Relaxed surfaces of BaMg2N2 (P-3m1)

Miller indices refer to the conventional cell with roughly a = 3.7 Å, c = 6.7 Å. A slab's termination, or an adsorbate's site, needn't be the most stable one. Unless it was free, the lattice is the bulk crystal's, which may come from another functional.

A (01-11) slab (5 Ba, 10 Mg and 10 N atoms), relaxed in r2SCAN+rVV10:
25
Lattice="3.6665 0 0 -1.8333 7.4038 0 0 0 28.9345" pbc="T T F"
Mg 1.833 4.167 8.198
Ba 0 0.091 8.408
N 0 5.068 8.645
N 1.833 2.163 9.019
Mg 0 3.099 9.731
Mg 0 5.609 10.73
N 1.833 6.564 11.432
Ba 1.833 1.275 11.63
N 0 3.64 11.762
Mg 1.833 4.553 12.417
Mg 1.833 6.938 13.65
N 1.833 0.469 14.363
Ba 0 2.724 14.467
N 1.833 4.979 14.571
Mg 0 5.913 15.285
Mg 1.833 0.894 16.517
N 0 1.807 17.172
Ba 1.833 4.172 17.304
N 0 6.287 17.502
Mg 1.833 7.242 18.204
Mg 0 2.348 19.203
N 1.833 3.284 19.915
N 0 0.379 20.289
Ba 0 5.356 20.527
Mg 1.833 1.28 20.737

A (0001) slab (4 Ba, 8 Mg and 8 N atoms), relaxed in r2SCAN+rVV10:
20
Lattice="3.6665 0 0 0 6.3506 0 0 0 29.1766" pbc="T T F"
Ba 0 0.196 8.282
N 1.833 5.423 9.778
N 0 1.992 10.03
Mg 0 4.069 10.201
Mg 1.833 1.195 10.547
Mg 1.833 5.241 11.952
Mg 0 2.177 12.17
N 0 4.259 12.499
N 1.833 1.07 12.721
Ba 0 6.29 14.465
Ba 1.833 3.236 14.712
N 0 2.106 16.456
N 1.833 5.267 16.677
Mg 1.833 0.999 17.007
Mg 0 4.285 17.224
Mg 0 1.98 18.63
Mg 1.833 5.457 18.976
N 1.833 1.184 19.147
N 0 4.103 19.399
Ba 1.833 2.98 20.895

A (01-12) slab (12 Ba, 24 Mg and 24 N atoms), relaxed in r2SCAN+rVV10:
60
Lattice="7.333 0 0 0 9.223 0 0 0 29.6159" pbc="T T F"
Ba 0 8.515 7.874
Mg 0 5.584 8.475
Mg 3.667 6.108 8.464
N 1.698 6.797 8.643
N 5.635 6.797 8.643
Ba 1.897 2.206 9.912
Ba 5.436 2.206 9.912
N 3.667 4.394 9.893
N 0 4.197 9.971
Mg 1.847 5.437 10.298
Mg 5.486 5.437 10.298
Mg 1.918 8.158 10.381
Mg 5.415 8.158 10.381
N 0 0.029 10.563
N 3.667 0.048 10.792
N 1.84 6.617 12.004
N 5.493 6.617 12.004
Mg 0 7.64 12.256
Mg 3.667 7.675 12.35
Mg 0 1.089 12.534
Mg 3.667 1.109 12.612
Ba 0 4.249 12.654
Ba 3.667 4.286 12.651
N 1.825 2.226 13.032
N 5.508 2.226 13.032
N 0 8.772 14.11
N 3.667 8.771 14.193
Mg 1.818 0.635 14.488
Mg 5.515 0.635 14.488
Ba 1.808 6.559 14.808
Ba 5.525 6.559 14.808
Mg 1.818 3.261 15.128
Mg 5.515 3.261 15.128
N 3.667 4.348 15.423
N 0 4.347 15.506
N 1.825 1.669 16.584
N 5.508 1.669 16.584
Mg 3.667 2.786 17.004
Ba 3.667 8.833 16.965
Ba 0 8.869 16.962
Mg 0 2.807 17.082
Mg 3.667 5.443 17.266
Mg 0 5.478 17.36
N 1.84 6.501 17.612
N 5.493 6.501 17.612
N 3.667 3.847 18.824
N 0 3.866 19.053
Mg 1.918 4.961 19.235
Mg 5.415 4.961 19.235
Mg 1.847 7.681 19.318
Mg 5.486 7.681 19.318
N 0 8.921 19.645
Ba 1.897 1.689 19.704
Ba 5.436 1.689 19.704
N 3.667 8.724 19.723
N 1.698 6.321 20.973
N 5.635 6.321 20.973
Mg 0 7.534 21.141
Mg 3.667 7.01 21.152
Ba 0 4.603 21.742

A (10-10) slab (10 Ba, 20 Mg and 20 N atoms), relaxed in r2SCAN+rVV10:
50
Lattice="7.333 0 0 3.6665 6.6883 0 0 0 31.6765" pbc="T T F"
Ba 3.665 5.593 7.578
N 5.35 4.647 9.137
N 9.313 4.649 9.131
Mg 1.891 2.595 9.24
Mg 5.44 2.592 9.25
N 7.334 2.03 9.914
Mg 7.333 4.298 9.878
N 3.662 2.003 10.162
Mg 3.663 4.165 10.312
Ba 5.524 6.676 10.925
Ba 9.141 6.672 10.942
Mg 7.336 2.567 12.095
N 7.335 4.758 12.085
Mg 3.663 2.478 12.295
N 3.661 4.728 12.277
N 1.803 1.984 13.2
N 5.532 1.986 13.178
Mg 5.513 4.194 13.198
Mg 9.152 4.188 13.225
Ba 7.34 0.034 14.197
Ba 7.323 6.648 14.269
Mg 1.821 2.515 15.337
Mg 5.512 2.525 15.29
N 5.522 4.722 15.303
N 9.145 4.72 15.336
N 3.688 1.969 16.34
Mg 3.679 4.173 16.34
N 7.311 1.966 16.374
Mg 7.321 4.163 16.386
Ba 5.51 0.04 17.407
Ba 5.493 6.654 17.479
Mg 3.681 2.5 18.451
Mg 7.32 2.494 18.479
N 3.697 4.704 18.476
N 7.301 4.703 18.499
N 1.839 1.96 19.399
Mg 9.17 4.21 19.381
N 5.498 1.93 19.591
Mg 5.497 4.121 19.582
Ba 3.692 0.016 20.735
Ba 7.309 0.012 20.751
Mg 1.837 2.523 21.365
N 9.17 4.686 21.515
Mg 5.499 2.39 21.798
N 5.498 4.659 21.763
Mg 3.609 4.094 22.437
Mg 7.393 4.096 22.427
N 3.52 2.04 22.545
N 7.482 2.041 22.54
Ba 1.835 1.095 24.099
